Relaxed structures from a DFT study of interstitial N at the 1/2⟨111⟩ edge dislocation in W (Im-3m)

They can include metastable forms and reference structures, such as a clean host or a free molecule. Learned potentials proposed many of the starting structures, and made any amorphous part.

The defect in the dipole's cell (NW609), relaxed in PBEsol with the first 430 atoms held:
610
Lattice="39.8148 0 0 0.4843 31.2347 -2.5757 0 0 7.7272" pbc="T T T"
W 19.298 15.622 -1.289
W 0.711 15.689 -1.291
W 3.355 15.82 -1.294
W 16.659 15.759 -1.286
W 6.01 15.929 -1.294
W 14.012 15.882 -1.284
W 8.679 15.984 -1.291
W 11.351 15.967 -1.287
W 0.592 20.234 -1.29
W 19.429 20.182 -1.291
W 3.272 20.339 -1.292
W 16.762 20.297 -1.286
W 5.967 20.417 -1.292
W 11.377 20.444 -1.288
W 14.076 20.389 -1.286
W 8.672 20.455 -1.29
W 3.152 24.807 -1.289
W 16.925 24.777 -1.291
W 5.909 24.88 -1.291
W 8.663 24.918 -1.29
W 11.415 24.911 -1.289
W 14.168 24.861 -1.289
W 19.92 29.047 -1.291
W 40.011 29.091 -1.287
W 3.028 29.21 -1.289
W 17.08 29.177 -1.29
W 5.849 29.31 -1.29
W 14.257 29.289 -1.29
W 8.653 29.368 -1.291
W 11.45 29.361 -1.29
W 5.374 9.097 -0.057
W 7.901 9.272 -0.063
W 0.574 0.068 -0.001
W 17.627 0.074 -0.002
W 3.426 0.197 -0.001
W 14.772 0.211 -0.003
W 6.273 0.311 -0.003
W 11.928 0.324 0
W 9.102 0.365 -0.002
W 26.237 4.12 -0.001
W 29.012 4.095 0
W 31.789 4.123 0.001
W 23.455 4.192 0
W 34.573 4.195 0
W 20.657 4.295 0.002
W 37.372 4.295 -0.003
W 0.37 4.408 -0.006
W 17.84 4.415 0.005
W 3.21 4.536 -0.01
W 14.991 4.553 0.006
W 6.105 4.687 -0.01
W 12.079 4.715 -0.001
W 9.093 4.819 0
W 23.569 8.638 -0.002
W 26.292 8.576 -0.002
W 29.019 8.553 -0.001
W 31.748 8.574 0.001
W 34.474 8.634 0.002
W 20.855 8.729 0.001
W 37.193 8.722 -0.002
W 18.154 8.838 0.008
W 39.901 8.827 -0.008
W 2.76 8.949 -0.023
W 15.489 8.968 0.026
W 10.375 9.293 0.041
W 29.024 13.022 -0.001
W 31.713 13.048 0.002
W 23.664 13.137 -0.005
W 26.338 13.055 -0.004
W 34.39 13.124 0.003
W 37.052 13.234 0.002
W 21.007 13.252 -0.003
W 18.364 13.384 -0.001
W 39.701 13.363 0
W 2.523 13.502 -0.004
W 15.731 13.528 0.002
W 5.157 13.643 -0.005
W 7.801 13.742 -0.004
W 13.098 13.666 0.002
W 10.452 13.753 0
W 18.472 17.949 0.001
W 39.592 17.923 -0.003
W 2.43 18.047 -0.005
W 5.097 18.148 -0.005
W 15.82 18.071 0.002
W 7.779 18.21 -0.003
W 10.468 18.217 0
W 13.151 18.166 0.002
W 18.644 22.481 -0.005
W 2.308 22.552 -0.002
W 5.031 22.632 -0.004
W 15.933 22.578 -0.001
W 7.758 22.681 -0.003
W 10.486 22.687 -0.001
W 13.212 22.651 0
W 18.875 26.91 -0.005
W 2.158 26.983 0
W 16.072 27.02 -0.002
W 4.952 27.076 -0.002
W 7.733 27.134 -0.003
W 10.508 27.145 -0.002
W 13.285 27.104 -0.001
W 38.972 31.217 -0.001
W 12.895 9.13 0.063
W 7.845 6.914 1.249
W 22.458 2.027 1.288
W 36.509 2.071 1.286
W 19.623 2.152 1.289
W 39.346 2.193 1.285
W 2.385 2.325 1.284
W 16.77 2.29 1.288
W 13.895 2.44 1.286
W 5.261 2.468 1.286
W 8.141 2.579 1.282
W 11.014 2.568 1.288
W 28.098 6.325 1.287
W 30.85 6.332 1.288
W 22.591 6.436 1.289
W 25.346 6.362 1.287
W 33.605 6.383 1.288
W 19.829 6.534 1.292
W 36.365 6.465 1.286
W 17.058 6.646 1.3
W 39.13 6.564 1.281
W 2.091 6.674 1.271
W 4.908 6.789 1.259
W 14.248 6.765 1.31
W 11.331 6.902 1.325
W 25.418 10.831 1.284
W 28.12 10.79 1.286
W 30.826 10.796 1.288
W 33.528 10.847 1.29
W 22.728 10.913 1.284
W 36.219 10.936 1.29
W 20.054 11.022 1.287
W 38.894 11.047 1.287
W 17.401 11.149 1.293
W 1.731 11.175 1.279
W 4.355 11.326 1.27
W 14.775 11.3 1.302
W 6.958 11.479 1.267
W 9.565 11.543 1.288
W 12.173 11.461 1.306
W 22.818 15.442 1.283
W 20.178 15.576 1.285
W 38.766 15.598 1.287
W 1.592 15.734 1.284
W 17.539 15.714 1.289
W 14.896 15.844 1.292
W 4.239 15.86 1.281
W 12.24 15.945 1.29
W 6.899 15.955 1.283
W 9.57 15.986 1.287
W 1.483 20.271 1.284
W 17.653 20.261 1.288
W 4.169 20.369 1.283
W 6.868 20.435 1.285
W 12.278 20.431 1.289
W 14.973 20.361 1.29
W 9.574 20.457 1.287
W 1.309 24.746 1.289
W 17.845 24.745 1.283
W 4.072 24.835 1.286
W 15.086 24.836 1.286
W 6.828 24.898 1.285
W 9.58 24.921 1.286
W 12.332 24.899 1.287
W 1.141 29.131 1.288
W 18.025 29.135 1.285
W 3.97 29.246 1.286
W 6.786 29.336 1.285
W 12.383 29.343 1.285
W 15.196 29.255 1.286
W 9.586 29.374 1.285
W 3.644 8.994 2.544
W 6.228 9.16 2.504
W 8.746 9.3 2.54
W 18.579 0.028 2.575
W 1.525 0.112 2.575
W 4.377 0.238 2.574
W 15.724 0.166 2.573
W 7.218 0.338 2.571
W 12.874 0.291 2.574
W 10.042 0.362 2.574
W 27.163 4.106 2.575
W 29.937 4.099 2.576
W 32.716 4.143 2.576
W 24.384 4.164 2.575
W 35.505 4.226 2.575
W 21.591 4.258 2.577
W 38.308 4.331 2.572
W 1.313 4.449 2.568
W 18.781 4.373 2.579
W 15.946 4.505 2.583
W 4.167 4.583 2.566
W 7.089 4.737 2.574
W 13.058 4.661 2.581
W 10.076 4.81 2.566
W 24.476 8.614 2.573
W 27.2 8.563 2.574
W 29.928 8.555 2.576
W 32.656 8.59 2.577
W 21.758 8.696 2.575
W 35.381 8.661 2.577
W 19.052 8.8 2.581
W 38.098 8.755 2.572
W 0.982 8.865 2.564
W 16.375 8.921 2.593
W 13.754 9.07 2.625
W 11.222 9.255 2.642
W 27.232 13.038 2.573
W 29.921 13.024 2.576
W 24.554 13.105 2.571
W 32.607 13.068 2.578
W 21.891 13.211 2.572
W 35.28 13.158 2.579
W 19.244 13.339 2.574
W 37.936 13.276 2.577
W 0.766 13.408 2.574
W 16.608 13.479 2.577
W 3.401 13.55 2.571
W 13.976 13.623 2.578
W 6.037 13.683 2.571
W 11.336 13.732 2.577
W 8.685 13.758 2.573
W 19.353 17.905 2.576
W 0.66 17.966 2.572
W 16.705 18.033 2.577
W 3.317 18.084 2.57
W 14.043 18.138 2.578
W 5.99 18.174 2.571
W 8.675 18.219 2.573
W 11.364 18.205 2.576
W 16.838 22.548 2.574
W 3.215 22.581 2.572
W 14.12 22.63 2.576
W 5.939 22.653 2.572
W 8.667 22.688 2.573
W 11.395 22.68 2.575
W 3.09 27.016 2.574
W 17.005 26.986 2.572
W 5.88 27.1 2.573
W 8.658 27.144 2.573
W 11.433 27.137 2.574
W 14.212 27.08 2.574
W 20.015 31.216 2.575
W 3.022 6.712 3.841
W 5.87 6.835 3.829
W 5.223 11.382 3.842
W 7.826 11.514 3.846
W 20.57 2.109 3.864
W 37.454 2.111 3.861
W 0.48 2.236 3.86
W 17.724 2.243 3.864
W 3.342 2.372 3.86
W 14.856 2.39 3.862
W 6.223 2.512 3.862
W 11.973 2.532 3.86
W 9.099 2.584 3.859
W 26.263 6.345 3.862
W 29.015 6.322 3.863
W 31.768 6.345 3.864
W 23.51 6.408 3.863
W 34.524 6.407 3.863
W 20.75 6.499 3.866
W 37.286 6.497 3.86
W 0.238 6.599 3.854
W 17.984 6.607 3.872
W 15.193 6.724 3.884
W 8.96 6.919 3.85
W 12.319 6.864 3.899
W 26.318 10.813 3.861
W 29.022 10.786 3.862
W 31.728 10.808 3.864
W 23.624 10.882 3.859
W 34.427 10.874 3.866
W 20.943 10.983 3.861
W 37.113 10.971 3.865
W 18.283 11.105 3.866
W 39.78 11.088 3.86
W 2.609 11.222 3.852
W 15.648 11.246 3.874
W 13.041 11.413 3.883
W 10.437 11.53 3.874
W 21.058 15.53 3.86
W 37.005 15.508 3.865
W 39.646 15.643 3.862
W 18.419 15.668 3.863
W 2.473 15.778 3.858
W 15.778 15.802 3.867
W 5.124 15.897 3.857
W 13.127 15.916 3.867
W 7.788 15.974 3.86
W 10.46 15.981 3.864
W 18.542 20.222 3.863
W 2.377 20.306 3.859
W 15.868 20.331 3.865
W 5.068 20.395 3.859
W 7.77 20.447 3.861
W 13.178 20.412 3.865
W 10.476 20.453 3.863
W 18.767 24.71 3.857
W 2.231 24.778 3.863
W 16.005 24.808 3.861
W 4.99 24.859 3.861
W 7.746 24.911 3.861
W 10.498 24.919 3.862
W 13.25 24.882 3.862
W 18.971 29.092 3.86
W 2.086 29.171 3.863
W 16.137 29.217 3.861
W 4.91 29.28 3.861
W 13.319 29.319 3.861
W 7.72 29.356 3.861
W 10.518 29.371 3.861
W 16.676 0.12 5.149
W 5.325 0.277 5.149
W 13.822 0.253 5.149
W 8.161 0.356 5.148
W 36.438 4.259 5.149
W 39.246 4.369 5.146
W 2.259 4.491 5.142
W 5.133 4.634 5.141
W 11.078 4.768 5.137
W 25.384 8.593 5.149
W 39.001 8.79 5.146
W 1.873 8.905 5.135
W 4.513 9.043 5.108
W 7.064 9.223 5.073
W 28.128 13.027 5.149
W 25.445 13.078 5.147
W 22.777 13.173 5.147
W 20.125 13.295 5.148
W 1.645 13.455 5.149
W 4.278 13.598 5.146
W 6.918 13.717 5.147
W 1.544 18.008 5.147
W 4.206 18.118 5.146
W 6.884 18.195 5.147
W 17.742 22.515 5.148
W 4.122 22.608 5.147
W 6.848 22.669 5.148
W 17.939 26.949 5.147
W 6.806 27.119 5.148
W 9.583 27.148 5.149
W 15.141 27.052 5.149
W 39.438 0.025 5.15
W 2.475 0.155 5.151
W 10.984 0.347 5.151
W 25.311 4.14 5.151
W 28.088 4.098 5.151
W 30.863 4.108 5.152
W 22.524 4.224 5.152
W 33.644 4.167 5.151
W 19.72 4.334 5.154
W 16.896 4.459 5.158
W 14.028 4.606 5.156
W 8.095 4.783 5.159
W 28.11 8.556 5.15
W 30.838 8.562 5.152
W 33.565 8.611 5.153
W 22.663 8.666 5.15
W 36.287 8.69 5.151
W 19.952 8.763 5.154
W 17.263 8.878 5.163
W 14.616 9.017 5.187
W 12.057 9.2 5.225
W 9.556 9.3 5.156
W 30.817 13.033 5.152
W 33.499 13.094 5.154
W 36.167 13.195 5.154
W 38.819 13.319 5.152
W 17.486 13.431 5.151
W 14.854 13.577 5.154
W 12.218 13.703 5.154
W 9.568 13.762 5.15
W 20.233 17.86 5.15
W 17.589 17.992 5.153
W 14.932 18.106 5.154
W 9.572 18.221 5.15
W 12.259 18.189 5.153
W 1.403 22.52 5.151
W 15.027 22.606 5.151
W 9.577 22.69 5.15
W 12.304 22.668 5.151
W 1.223 26.947 5.152
W 4.022 27.047 5.15
W 12.358 27.123 5.15
W 20.968 31.17 5.151
W 35.567 2.032 6.438
W 21.515 2.067 6.44
W 18.675 2.197 6.44
W 38.399 2.151 6.436
W 1.431 2.28 6.436
W 15.814 2.339 6.439
W 4.301 2.42 6.437
W 12.933 2.49 6.436
W 7.182 2.55 6.436
W 10.057 2.582 6.439
W 27.181 6.332 6.438
W 29.933 6.325 6.439
W 24.428 6.383 6.439
W 32.686 6.362 6.44
W 35.444 6.435 6.438
W 21.671 6.467 6.441
W 38.208 6.53 6.435
W 1.163 6.636 6.426
W 18.907 6.569 6.446
W 3.961 6.749 6.413
W 6.849 6.882 6.393
W 27.219 10.799 6.437
W 29.924 10.788 6.439
W 32.629 10.825 6.441
W 21.835 10.947 6.436
W 24.52 10.855 6.435
W 35.324 10.903 6.442
W 38.005 11.008 6.439
W 0.849 11.131 6.433
W 19.167 11.063 6.44
W 16.523 11.196 6.447
W 3.483 11.273 6.424
W 6.089 11.435 6.417
W 8.694 11.537 6.429
W 21.938 15.485 6.435
W 37.886 15.553 6.44
W 16.128 6.685 6.456
W 13.293 6.811 6.466
W 10.273 6.922 6.451
W 13.906 11.357 6.457
W 11.304 11.501 6.455
W 27.283 19.73 -1.294
W 29.901 19.713 -1.274
W 32.497 19.831 -1.276
W 24.68 19.881 -1.299
W 22.067 20.045 -1.293
W 35.112 19.975 -1.281
W 37.747 20.11 -1.288
W 28.118 24.223 -1.285
W 25.243 24.426 -1.298
W 31.799 24.385 -1.251
W 34.672 24.495 -1.277
W 22.451 24.559 -1.303
W 37.447 24.605 -1.284
W 0.393 24.711 -1.287
W 19.684 24.675 -1.295
W 28.553 28.635 -1.289
W 25.671 28.742 -1.283
W 31.424 28.695 -1.297
W 34.313 28.836 -1.297
W 22.781 28.907 -1.288
W 37.174 28.969 -1.29
W 26.375 17.532 0.001
W 29.026 17.48 0.002
W 31.678 17.532 0.004
W 23.738 17.662 -0.002
W 34.314 17.653 0.002
W 21.109 17.81 -0.001
W 36.95 17.788 0
W 29.019 21.921 0.038
W 26.516 22.031 -0.046
W 23.962 22.221 -0.024
W 34.086 22.206 0.024
W 36.728 22.337 0.008
W 21.324 22.365 -0.01
W 39.414 22.449 0.001
W 27.526 26.449 0.02
W 30.535 26.49 0.021
W 24.555 26.643 -0.002
W 33.497 26.625 -0.006
W 21.694 26.788 -0.006
W 36.356 26.758 0.001
W 39.172 26.874 0.001
W 27.615 30.884 -0.001
W 30.436 30.883 0.001
W 24.779 30.986 0.002
W 33.275 30.973 -0.007
W 21.921 31.125 0.001
W 36.126 31.093 -0.004
W 31.525 22.027 0.084
W 25.28 1.921 1.288
W 28.079 1.866 1.288
W 30.874 1.887 1.287
W 33.685 1.966 1.286
W 25.469 15.324 1.284
W 28.137 15.26 1.287
W 30.809 15.272 1.29
W 33.473 15.349 1.291
W 36.122 15.466 1.289
W 28.153 19.704 1.286
W 30.768 19.728 1.307
W 25.544 19.819 1.277
W 33.372 19.866 1.302
W 22.939 19.992 1.281
W 35.987 20.022 1.292
W 20.309 20.137 1.285
W 38.632 20.152 1.287
W 29.756 24.311 1.302
W 26.232 24.367 1.26
W 32.803 24.414 1.282
W 23.384 24.518 1.274
W 35.602 24.534 1.298
W 20.605 24.638 1.279
W 38.368 24.642 1.29
W 29.501 28.648 1.296
W 26.631 28.7 1.295
W 32.395 28.753 1.274
W 23.738 28.857 1.29
W 35.268 28.882 1.282
W 20.871 29.003 1.286
W 38.123 29.011 1.287
W 27.355 21.973 2.537
W 24.826 22.164 2.54
W 31.563 26.555 2.545
W 27.259 17.504 2.577
W 29.912 17.486 2.581
W 24.616 17.614 2.575
W 32.558 17.566 2.58
W 35.193 17.695 2.578
W 21.987 17.763 2.575
W 37.829 17.833 2.574
W 29.836 21.937 2.626
W 32.368 22.083 2.626
W 22.21 22.321 2.563
W 34.96 22.25 2.595
W 19.54 22.443 2.57
W 37.62 22.375 2.58
W 0.502 22.485 2.576
W 28.53 26.388 2.596
W 25.523 26.59 2.565
W 22.644 26.742 2.57
W 34.462 26.674 2.573
W 37.299 26.799 2.576
W 19.811 26.873 2.57
W 40.107 26.911 2.576
W 25.729 30.942 2.578
W 28.555 30.87 2.579
W 31.379 30.904 2.577
W 34.224 31.012 2.571
W 22.874 31.078 2.578
W 37.075 31.135 2.572
W 30.988 24.316 3.704
W 27.133 24.3 3.817
W 24.327 24.477 3.846
W 26.215 1.896 3.864
W 29.008 1.865 3.864
W 31.808 1.908 3.863
W 23.402 1.987 3.864
W 34.626 2 3.862
W 26.357 15.296 3.861
W 29.028 15.256 3.864
W 31.698 15.291 3.867
W 23.7 15.397 3.859
W 34.357 15.385 3.867
W 29.029 19.692 3.87
W 26.411 19.768 3.852
W 31.631 19.782 3.89
W 23.813 19.941 3.856
W 34.239 19.924 3.875
W 21.189 20.092 3.859
W 36.866 20.067 3.866
W 39.518 20.193 3.862
W 33.748 24.458 3.879
W 21.526 24.599 3.853
W 36.528 24.569 3.87
W 39.288 24.677 3.866
W 27.599 28.64 3.87
W 30.459 28.653 3.87
W 24.703 28.801 3.867
W 33.355 28.794 3.855
W 36.224 28.927 3.86
W 21.824 28.957 3.863
W 39.069 29.052 3.864
W 22.863 17.712 5.149
W 38.71 17.878 5.149
W 28.173 21.879 5.136
W 25.679 22.108 5.113
W 23.092 22.274 5.131
W 20.435 22.404 5.144
W 32.544 26.581 5.144
W 23.594 26.695 5.145
W 20.751 26.832 5.145
W 32.325 30.934 5.149
W 35.176 31.052 5.147
W 38.026 31.177 5.149
W 28.143 17.486 5.154
W 30.796 17.506 5.157
W 25.495 17.571 5.151
W 33.436 17.608 5.155
W 36.071 17.743 5.152
W 30.655 22.061 5.227
W 33.21 22.159 5.192
W 35.841 22.294 5.163
W 38.515 22.412 5.154
W 29.553 26.307 5.153
W 26.507 26.51 5.163
W 35.414 26.717 5.154
W 38.235 26.837 5.153
W 26.674 30.908 5.151
W 29.494 30.865 5.153
W 23.828 31.03 5.154
N 29.988 24.17 5.48
W 27.147 1.877 6.44
W 29.941 1.872 6.44
W 32.746 1.934 6.438
W 24.341 1.952 6.44
W 27.246 15.274 6.437
W 29.918 15.259 6.441
W 32.586 15.317 6.443
W 24.583 15.358 6.435
W 35.24 15.424 6.442

The defect in the perfect supercell (NW216), relaxed in PBEsol with the first 30 atoms held:
217
Lattice="21.8559 0 0 10.9279 20.0759 3.8636 0 0 7.7272" pbc="T T T"
W 13.66 0 0
W 12.749 2.231 1.288
W 12.749 6.692 1.288
W 11.839 0 2.576
W 11.839 13.384 2.576
W 14.571 13.384 2.576
W 13.66 11.153 3.864
W 19.124 15.615 3.864
W 30.052 15.615 3.864
W 12.749 0 5.152
W 12.749 4.461 5.152
W 12.749 8.923 5.152
W 10.017 13.384 5.152
W 12.749 13.384 5.152
W 15.481 13.384 5.152
W 20.945 17.845 5.152
W 23.677 17.845 5.152
W 26.409 17.845 5.152
W 11.839 11.153 6.439
W 17.303 15.615 6.439
W 28.231 15.615 6.439
W 10.928 13.384 7.727
W 13.66 13.384 7.727
W 21.856 17.845 7.727
W 24.588 17.845 7.727
W 12.749 11.153 9.015
W 18.213 15.615 9.015
W 29.141 15.615 9.015
W 22.767 17.845 10.303
W 25.499 17.845 10.303
W 16.395 0.002 0
W 19.127 0.005 0.003
W 1.824 2.18 1.33
W 4.608 2.163 1.343
W 7.308 2.219 1.306
W 10.027 2.228 1.295
W 15.485 2.231 1.286
W 18.219 2.235 1.286
W 20.952 2.238 1.29
W 4.564 6.674 1.309
W 7.289 6.69 1.301
W 10.018 6.692 1.293
W 22.756 8.94 2.543
W 14.572 0 2.575
W 17.306 0.003 2.576
W 20.039 0.002 2.583
W 3.668 4.444 2.65
W 22.783 4.444 2.594
W 6.394 4.45 2.607
W 9.118 4.46 2.586
W 11.842 4.462 2.578
W 14.572 4.46 2.573
W 17.303 4.463 2.567
W 20.043 4.467 2.554
W 6.367 8.916 2.577
W 9.102 8.921 2.579
W 11.835 8.924 2.577
W 14.563 8.924 2.571
W 17.288 8.93 2.562
W 20.015 8.941 2.551
W 25.492 8.919 2.558
W 9.104 13.382 2.576
W 19.104 6.703 3.833
W 21.831 6.71 3.791
W 24.572 6.71 3.846
W 19.106 11.175 3.845
W 21.849 11.177 3.844
W 24.592 11.167 3.847
W 2.742 2.214 3.898
W 5.484 2.213 3.889
W 8.21 2.223 3.878
W 10.935 2.229 3.869
W 13.663 2.23 3.863
W 16.396 2.232 3.861
W 19.131 2.237 3.863
W 21.863 2.234 3.882
W 5.455 6.687 3.887
W 8.195 6.691 3.874
W 10.927 6.694 3.867
W 13.656 6.692 3.862
W 16.381 6.693 3.854
W 8.193 11.15 3.864
W 10.926 11.153 3.864
W 16.383 11.158 3.858
W 27.316 11.151 3.857
W 10.926 15.611 3.867
W 13.658 15.611 3.867
W 16.391 15.612 3.866
W 21.858 15.62 3.861
W 24.591 15.618 3.861
W 27.322 15.617 3.862
W 13.668 20.049 3.882
W 10.928 20.068 3.875
W 16.406 20.055 3.877
W 19.136 20.067 3.873
W 21.862 20.074 3.867
W 15.48 4.461 5.147
W 18.21 4.464 5.139
W 20.934 4.479 5.131
W 15.471 8.925 5.145
W 18.191 8.935 5.134
W 20.891 8.99 5.097
W 23.675 8.974 5.11
W 7.285 13.382 5.15
W 18.209 13.39 5.147
W 20.942 13.396 5.142
W 23.679 13.395 5.142
W 26.412 13.386 5.146
W 15.484 0.001 5.151
W 18.219 0.006 5.154
W 20.948 0.004 5.16
W 4.578 4.44 5.19
W 7.301 4.457 5.17
W 10.023 4.462 5.157
W 23.681 4.48 5.195
W 7.28 8.919 5.154
W 10.014 8.923 5.154
W 26.403 8.916 5.151
W 10.015 17.844 5.157
W 12.747 17.834 5.162
W 15.484 17.834 5.161
W 18.218 17.839 5.156
W 29.142 17.848 5.153
W 22.566 6.929 6.282
W 9.122 2.226 6.449
W 11.845 2.231 6.441
W 14.575 2.23 6.439
W 17.308 2.234 6.437
W 20.049 2.244 6.444
W 6.369 6.691 6.449
W 9.109 6.691 6.447
W 11.836 6.693 6.441
W 14.563 6.693 6.435
W 17.281 6.693 6.429
W 19.975 6.713 6.41
W 6.372 11.149 6.437
W 9.104 11.152 6.44
W 14.565 11.155 6.437
W 17.291 11.163 6.431
W 20.02 11.175 6.427
W 22.759 11.181 6.421
W 25.499 11.161 6.429
W 9.105 15.613 6.441
W 11.835 15.611 6.443
W 14.569 15.61 6.443
W 20.035 15.617 6.438
W 22.768 15.618 6.436
W 25.501 15.618 6.436
W 20.044 20.072 6.446
W 3.675 2.175 6.451
W 6.402 2.209 6.459
W 22.782 2.21 6.459
W 25.461 6.667 6.458
W 11.835 20.062 6.457
W 14.577 20.052 6.46
W 17.321 20.054 6.459
N 23.677 5.577 7.084
W 8.217 4.46 7.739
W 10.935 4.46 7.732
W 13.662 4.46 7.726
W 16.389 4.462 7.72
W 19.13 4.463 7.719
W 21.894 4.487 7.709
W 5.449 8.91 7.724
W 8.191 8.92 7.73
W 10.923 8.923 7.729
W 13.653 8.923 7.726
W 16.377 8.927 7.719
W 19.096 8.945 7.708
W 24.572 8.943 7.709
W 21.823 8.978 7.717
W 8.195 13.382 7.727
W 16.388 13.388 7.725
W 19.119 13.394 7.721
W 21.854 13.397 7.719
W 24.59 13.389 7.72
W 27.32 13.385 7.723
W 10.926 17.84 7.735
W 13.659 17.834 7.737
W 16.396 17.833 7.735
W 19.13 17.839 7.732
W 27.323 17.848 7.728
W 30.052 17.847 7.73
W 5.523 4.44 7.757
W 2.933 4.224 7.885
W 15.475 6.691 9.01
W 18.198 6.696 8.998
W 20.921 6.714 8.978
W 23.673 6.674 8.973
W 7.28 11.148 9.013
W 26.406 11.15 9.007
W 10.015 11.153 9.016
W 15.474 11.157 9.011
W 18.201 11.165 9.006
W 20.933 11.178 9.006
W 23.675 11.169 9.002
W 10.015 15.612 9.018
W 12.747 15.61 9.019
W 15.48 15.611 9.018
W 20.947 15.619 9.013
W 23.68 15.619 9.012
W 26.412 15.617 9.012
W 12.752 20.06 9.029
W 15.493 20.051 9.025
W 18.226 20.064 9.025
W 20.953 20.072 9.02
W 17.297 13.39 10.299
W 20.03 13.396 10.296
W 22.767 13.395 10.294
W 25.5 13.389 10.295
W 28.231 13.382 10.3
W 11.836 17.84 10.311
W 14.573 17.833 10.311
W 17.308 17.836 10.309
W 20.038 17.842 10.306
W 28.232 17.848 10.304
W 30.962 17.845 10.308
